Relaxed structures: I-42d SiO2(101) on P-3m1 Ba5Nb4O15(0001)

4 cells of SiO2(101) on 3 of Ba5Nb4O15(0001), with [1-1-1] along [1-100]; the film is strained by +2.6% and −1.1% in the plane and +0.1% along its normal. The learned potential PET-MAD placed the film on the substrate, for up to three pairs of terminations. DFT then relaxed up to 6 Å on each side of the interface, with the rest of the substrate held and the rest of the film rigid, and the same atoms of each slab alone.

The strained slab of I-42d SiO2(101) alone (80 O and 40 Si atoms), relaxed in r2SCAN+rVV10:
120
Lattice="0 10.0268 0 -8.6835 -5.0134 0 0 0 34.56" pbc="T T F"
O -7.777 0.407 6.512
O -3.405 2.944 6.526
Si -7.734 -0.147 7.911
Si -3.375 2.359 7.911
O -4.459 1.152 8.374
O -0.123 3.687 8.439
O -6.284 -0.911 8.463
O -1.945 1.611 8.496
Si -4.955 -0.219 8.889
Si -0.647 2.333 8.993
O -7.874 0.931 9.223
O -3.558 3.416 9.237
O -3.826 -1.241 9.411
O -8.186 -3.721 9.455
O -5.72 0.586 10.739
Si -7.414 0.935 10.719
O -1.359 3.062 10.726
Si -3.084 3.423 10.727
Si -3.111 -1.549 10.83
O -5.872 5.627 10.792
O -1.529 8.151 10.784
Si -7.45 -4.049 10.855
O -7.72 2.333 11.471
O -3.369 4.824 11.477
O -8.188 -0.161 11.639
O -8.291 4.835 11.61
O -3.946 7.324 11.576
O -7.634 -2.682 11.716
O -3.322 -0.186 11.684
O -3.823 2.332 11.667
Si -4.497 0.892 11.84
Si -0.134 3.403 11.849
Si -4.589 5.865 11.764
Si -0.252 8.385 11.766
O -5.173 0.747 13.283
O -0.832 3.253 13.283
O -5.173 5.76 13.283
O -0.832 8.267 13.283
Si -4.691 0.917 14.812
Si -0.349 3.423 14.812
Si -4.691 5.93 14.812
Si -0.349 8.437 14.812
O -7.44 -1.851 14.908
O -3.099 0.656 14.908
O -7.44 3.163 14.908
O -3.099 5.669 14.908
O -4.954 -2.591 15.316
O -0.612 -0.084 15.316
O -4.954 2.423 15.316
O -0.612 4.93 15.316
O -5.557 -0.1 15.723
O -1.216 2.407 15.723
O -5.557 4.914 15.723
O -1.216 7.421 15.723
Si -6.126 -1.609 15.819
Si -1.785 0.898 15.819
Si -6.126 3.404 15.819
Si -1.785 5.911 15.819
O -6.517 -1.94 17.348
O -2.175 0.567 17.348
O -6.517 3.074 17.348
O -2.175 5.58 17.348
Si -6.034 -1.77 18.876
Si -1.692 0.737 18.876
Si -6.034 3.244 18.876
Si -1.692 5.751 18.876
O -4.442 -2.03 18.973
O -0.1 0.476 18.973
O -4.442 2.983 18.973
O -0.1 5.49 18.973
O -6.297 -0.263 19.381
O -1.955 2.243 19.381
O -6.297 4.75 19.381
O -1.955 7.257 19.381
O -6.901 -2.786 19.788
O -2.559 -0.279 19.788
O -6.901 2.228 19.788
O -2.559 4.734 19.788
Si -7.47 -4.295 19.884
Si -3.128 -1.789 19.884
Si -7.47 0.718 19.884
Si -3.128 3.225 19.884
O -7.861 0.388 21.412
O -3.519 2.894 21.412
O -7.861 5.401 21.412
O -3.519 7.908 21.412
Si -7.337 0.912 22.824
Si -2.995 3.418 22.824
Si -7.433 -4.163 22.895
Si -3.091 -1.656 22.895
O -5.826 5.789 22.944
O -1.484 8.295 22.944
O -7.676 2.469 22.969
O -3.334 4.976 22.969
O -5.764 0.738 23.066
O -1.423 3.245 23.066
O -7.712 -2.58 23.197
O -3.371 -0.074 23.197
Si -4.452 5.845 23.776
Si -0.111 8.352 23.776
O -8.228 4.856 23.908
O -3.886 7.362 23.908
O -8.216 0.027 24.007
Si -4.432 0.853 23.975
O -3.874 2.534 24.007
Si -0.09 3.359 23.975
O -4.774 4.966 25.124
O -0.432 7.473 25.124
O -4.566 0.45 25.492
O -0.224 2.957 25.492
Si -8.351 1.113 25.602
Si -4.009 3.62 25.602
O -6.837 1.495 25.771
O -2.495 4.002 25.771
O -4.793 2.731 26.619
O -0.451 5.238 26.619
Si -5.458 1.202 26.703
Si -1.117 3.708 26.703
O -5.688 0.526 28.049
O -1.346 3.033 28.049

The interface (30 Ba, 24 Nb, 170 O and 40 Si atoms), relaxed in r2SCAN+rVV10:
264
Lattice="0 10.0268 0 -8.6835 -5.0134 0 0 0 57.6" pbc="T T F"
Ba -8.682 -1.667 6.639
Ba -2.893 -1.667 6.639
Ba -5.788 3.347 6.639
O -7.272 -4.188 6.895
O -5.784 -1.636 6.899
O -7.212 0.81 6.898
O -4.378 0.825 6.895
O -1.423 0.81 6.898
O -8.678 3.378 6.899
O -2.889 3.378 6.899
O -4.318 5.823 6.898
O -1.483 5.839 6.895
Nb -5.789 0.001 7.713
Nb -0.001 0.001 7.713
Nb -2.895 5.015 7.713
Ba -5.79 -3.342 8.955
Ba -2.895 1.672 8.955
Ba -0.001 6.685 8.955
O -7.273 -0.859 9.209
O -4.302 -0.856 9.207
O -5.79 1.716 9.208
O -0.002 1.716 9.208
O -7.197 4.158 9.207
O -4.378 4.155 9.209
O -1.408 4.158 9.207
O -2.896 6.729 9.208
O -1.484 9.168 9.209
Nb -2.894 -1.67 10.253
Nb -5.789 3.344 10.253
Nb 0 3.344 10.253
O -7.236 -2.507 11.485
O -4.342 -2.507 11.485
Ba -5.789 0 11.485
O -2.894 0 11.485
Ba 0 0 11.485
O -7.236 2.507 11.485
O -4.342 2.507 11.485
O -1.447 2.507 11.485
O -5.789 5.013 11.485
Ba -2.894 5.013 11.485
O 0 5.013 11.485
O -1.447 7.52 11.485
Nb -5.789 -3.342 12.723
Nb -2.894 1.671 12.723
Nb 0 6.685 12.723
O -7.215 -4.165 13.747
O -5.789 -1.696 13.747
O -7.258 0.848 13.747
O -4.32 0.848 13.747
O -1.469 0.848 13.747
O -2.894 3.317 13.747
O -4.363 5.861 13.747
O -1.426 5.861 13.747
O 0 8.331 13.747
Ba -2.894 -1.671 13.941
Ba -5.789 3.342 13.941
Ba 0 3.342 13.941
Nb -5.789 0 15.218
Nb 0 0 15.218
Nb -2.894 5.013 15.218
O -7.215 -0.823 16.045
O -4.363 -0.823 16.045
O -1.426 -0.823 16.045
O -5.789 1.647 16.045
O 0 1.647 16.045
O -7.258 4.19 16.045
O -4.321 4.19 16.045
O -1.468 4.19 16.045
O -2.894 6.66 16.045
Ba -5.789 -3.342 16.523
Ba -2.894 1.671 16.523
Ba 0 6.685 16.523
Ba -2.894 -1.671 18.199
Ba -5.789 3.342 18.199
Ba 0 3.342 18.199
O -7.258 -4.19 18.677
O -5.789 -1.647 18.677
O -7.215 0.823 18.677
O -4.363 0.823 18.677
O -1.426 0.823 18.677
O -2.894 3.367 18.677
O -4.321 5.837 18.677
O -1.468 5.837 18.677
O 0 8.38 18.677
Nb -5.789 0 19.504
Nb 0 0 19.504
Nb -2.894 5.013 19.504
Ba -5.789 -3.342 20.781
Ba -2.894 1.671 20.781
Ba 0 6.685 20.781
O -7.258 -0.848 20.976
O -4.32 -0.848 20.976
O -1.469 -0.848 20.976
O -5.789 1.696 20.976
O 0 1.696 20.976
O -7.215 4.165 20.976
O -4.363 4.165 20.976
O -1.426 4.165 20.976
O -2.894 6.709 20.976
Nb -2.894 -1.671 21.999
Nb -5.789 3.342 21.999
Nb 0 3.342 21.999
O -7.236 -2.507 23.238
O -4.342 -2.507 23.238
Ba -5.789 0 23.238
O -2.894 0 23.238
Ba 0 0 23.238
O -7.236 2.507 23.238
O -4.342 2.507 23.238
O -1.447 2.507 23.238
O -5.789 5.013 23.238
Ba -2.894 5.013 23.238
O 0 5.013 23.238
O -1.447 7.52 23.238
Nb -8.681 1.676 24.487
Nb -2.89 1.67 24.488
Nb -5.783 6.685 24.462
O -5.786 -1.708 25.496
O -4.301 0.809 25.502
O -7.26 0.874 25.495
O -1.455 0.863 25.504
O -2.922 3.302 25.495
O -7.166 5.858 25.535
O -4.348 5.907 25.504
O -1.427 5.858 25.491
O -0.028 8.336 25.512
Ba -0.004 3.337 25.745
Ba -5.795 3.335 25.772
Ba -2.875 8.365 25.784
Nb -5.742 -0.019 26.988
Nb -0.037 -0.022 27.031
Nb -2.88 5.058 26.987
O -7.221 -0.794 27.741
O -8.569 -3.384 27.833
O -5.711 1.616 27.804
O -7.319 4.131 27.848
O -1.509 4.14 27.773
O -4.358 4.304 27.769
O -4.434 -0.945 27.867
O -1.483 -0.708 27.889
O -2.814 6.661 27.858
Ba -5.83 -3.362 28.041
Ba -8.576 1.554 28.285
Ba -2.91 1.814 28.289
O -8.056 0.772 30.603
O -3.177 2.742 30.603
Si -8.279 -4.723 32.001
Si -8.449 0.28 32.005
Si -3.878 2.651 31.969
O -4.746 1.272 32.181
O -8.654 3.747 32.21
O -0.4 3.796 32.171
O -4.279 6.313 32.279
O -5.009 3.794 32.398
Si -3.972 -2.199 32.493
O -5.189 -1.245 32.564
O -0.752 1.222 32.573
O -6.831 5.68 32.624
O -0.921 6.266 32.725
O -2.518 8.337 32.727
Si -5.314 5.214 32.983
Si -5.596 0.305 33.088
O -7.185 0.364 33.101
Si -1.164 2.736 33.083
Si -0.965 7.807 33.057
O -2.768 2.785 33.202
O -5.023 0.393 34.602
O -0.608 2.904 34.608
O -5.066 5.433 34.568
O -0.703 8.072 34.62
Si -5.424 0.134 36.133
Si -1.075 2.643 36.116
Si -5.426 5.148 36.124
Si -1.08 7.668 36.133
O -5.971 -1.382 36.246
O -1.645 1.134 36.247
O -5.991 3.641 36.233
O -1.657 6.162 36.227
O -6.596 1.121 36.636
O -2.255 3.628 36.636
O -6.596 6.135 36.636
O -2.255 8.641 36.636
O -8.452 -2.124 37.043
O -4.11 0.383 37.043
O -8.452 2.89 37.043
O -4.11 5.396 37.043
Si -6.86 -2.386 37.139
Si -2.518 0.121 37.139
Si -6.86 2.628 37.139
Si -2.518 5.134 37.139
O -6.378 -2.213 38.668
O -2.037 0.294 38.668
O -6.378 2.801 38.668
O -2.037 5.307 38.668
Si -6.767 -2.546 40.196
Si -2.425 -0.039 40.196
Si -6.767 2.468 40.196
Si -2.425 4.974 40.196
O -7.337 -4.055 40.293
O -2.995 -1.548 40.293
O -7.337 0.959 40.293
O -2.995 3.465 40.293
O -7.94 -1.565 40.701
O -3.598 0.942 40.701
O -7.94 3.448 40.701
O -3.598 5.955 40.701
O -5.454 -2.303 41.107
O -1.112 0.204 41.107
O -5.454 2.71 41.107
O -1.112 5.217 41.107
Si -8.204 -0.059 41.203
Si -3.862 2.448 41.203
Si -8.204 4.955 41.203
Si -3.862 7.462 41.203
O -7.722 0.115 42.732
O -3.38 2.621 42.732
O -7.722 5.128 42.732
O -3.38 7.635 42.732
Si -8.111 -0.218 44.26
Si -3.769 2.288 44.26
Si -8.111 4.795 44.26
Si -3.769 7.302 44.26
O -8.681 -1.728 44.357
O -4.339 0.779 44.357
O -8.681 3.286 44.357
O -4.339 5.793 44.357
O -4.942 -1.744 44.765
O -0.6 0.762 44.765
O -4.942 3.269 44.765
O -0.6 5.776 44.765
O -6.797 0.024 45.172
O -2.455 2.531 45.172
O -6.797 5.037 45.172
O -2.455 7.544 45.172
Si -5.205 -0.238 45.268
Si -0.864 2.269 45.268
Si -5.205 4.775 45.268
Si -0.864 7.282 45.268
O -4.736 -0.08 46.82
O -0.395 2.426 46.82
O -4.778 5.016 46.805
O -0.436 7.523 46.805
Si -5.272 -0.149 48.336
Si -0.931 2.358 48.336
Si -5.146 4.648 48.336
Si -0.805 7.155 48.336
O -5.852 3.227 48.405
O -1.51 5.733 48.405
O -5.658 -1.733 48.629
O -1.317 0.774 48.629
O -6.484 0.758 48.717
O -2.142 3.264 48.717
O -6.395 5.72 48.766
O -2.053 8.227 48.766
Si -6.763 -2.807 48.871
Si -2.422 -0.301 48.871
O -8.238 -2.401 49.224
O -3.896 0.106 49.224
O -8.264 2.516 49.276
O -3.922 5.023 49.276
Si -6.646 2.247 49.508
Si -2.304 4.754 49.508
O -6.066 2.285 50.928
O -1.724 4.792 50.928

The strained slab of I-42d SiO2(101) alone (80 O and 40 Si atoms), relaxed in r2SCAN+rVV10:
120
Lattice="0 10.0268 0 -8.6835 -5.0134 0 0 0 33.6" pbc="T T F"
O -7.783 0.686 6.632
O -3.442 3.193 6.631
Si -8.245 0.237 8.009
Si -3.903 2.744 8.008
O -4.563 1.241 8.247
O -0.221 3.748 8.248
O -8.629 3.73 8.343
O -4.287 6.237 8.343
Si -8.283 5.239 8.569
Si -3.941 7.746 8.569
O -5.093 -1.262 8.692
O -0.751 1.245 8.692
O -5.114 3.675 8.764
O -6.806 5.683 8.797
O -0.772 6.181 8.764
O -2.464 8.19 8.797
Si -5.263 5.176 9.148
Si -0.921 7.683 9.148
Si -5.467 0.326 9.164
O -7.055 0.371 9.208
Si -1.125 2.833 9.164
O -2.714 2.878 9.207
O -4.92 0.428 10.697
O -0.579 2.935 10.697
O -5.004 5.542 10.697
O -0.662 8.049 10.697
Si -5.362 0.179 12.217
Si -1.02 2.686 12.217
Si -5.368 5.196 12.239
Si -1.026 7.703 12.239
O -5.92 -1.336 12.338
O -1.578 1.171 12.338
O -5.944 3.692 12.32
O -1.602 6.199 12.32
O -6.539 1.166 12.733
O -2.197 3.672 12.733
O -6.539 6.179 12.733
O -2.197 8.686 12.733
O -8.394 -2.079 13.14
O -4.052 0.427 13.14
O -8.394 2.934 13.14
O -4.052 5.441 13.14
Si -6.802 -2.341 13.236
Si -2.461 0.165 13.236
Si -6.802 2.672 13.236
Si -2.461 5.179 13.236
O -6.321 -2.168 14.764
O -1.979 0.338 14.764
O -6.321 2.845 14.764
O -1.979 5.352 14.764
Si -6.709 -2.501 16.293
Si -2.368 0.005 16.293
Si -6.709 2.512 16.293
Si -2.368 5.019 16.293
O -7.28 -4.011 16.389
O -2.938 -1.504 16.389
O -7.28 1.003 16.389
O -2.938 3.51 16.389
O -7.882 -1.521 16.797
O -3.541 0.986 16.797
O -7.882 3.493 16.797
O -3.541 6 16.797
O -5.396 -2.259 17.204
O -1.054 0.248 17.204
O -5.396 2.755 17.204
O -1.054 5.261 17.204
Si -8.146 -0.014 17.3
Si -3.804 2.492 17.3
Si -8.146 4.999 17.3
Si -3.804 7.506 17.3
O -7.664 0.159 18.829
O -3.323 2.666 18.829
O -7.664 5.172 18.829
O -3.323 7.679 18.829
Si -8.053 -0.174 20.357
Si -3.711 2.333 20.357
Si -8.053 4.839 20.357
Si -3.711 7.346 20.357
O -8.623 -1.683 20.454
O -4.282 0.823 20.454
O -8.623 3.33 20.454
O -4.282 5.837 20.454
O -4.884 -1.7 20.862
O -0.542 0.807 20.862
O -4.884 3.313 20.862
O -0.542 5.82 20.862
O -6.74 0.068 21.268
O -2.398 2.575 21.268
O -6.74 5.082 21.268
O -2.398 7.589 21.268
Si -5.148 -0.194 21.365
Si -0.806 2.313 21.365
Si -5.148 4.82 21.365
Si -0.806 7.326 21.365
O -4.679 -0.036 22.917
O -0.337 2.471 22.917
O -4.721 5.06 22.902
O -0.379 7.567 22.902
Si -5.215 -0.105 24.433
Si -0.873 2.402 24.433
Si -5.089 4.693 24.433
Si -0.747 7.199 24.433
O -5.794 3.271 24.502
O -1.452 5.778 24.502
O -5.601 -1.689 24.726
O -1.259 0.818 24.726
O -6.426 0.802 24.814
O -2.084 3.309 24.814
O -6.337 5.764 24.863
O -1.995 8.271 24.863
Si -6.706 -2.763 24.968
Si -2.364 -0.256 24.968
O -8.181 -2.357 25.321
O -3.839 0.15 25.321
O -8.206 2.561 25.373
O -3.864 5.067 25.373
Si -6.588 2.292 25.605
Si -2.247 4.799 25.605
O -6.008 2.329 27.025
O -1.667 4.836 27.025
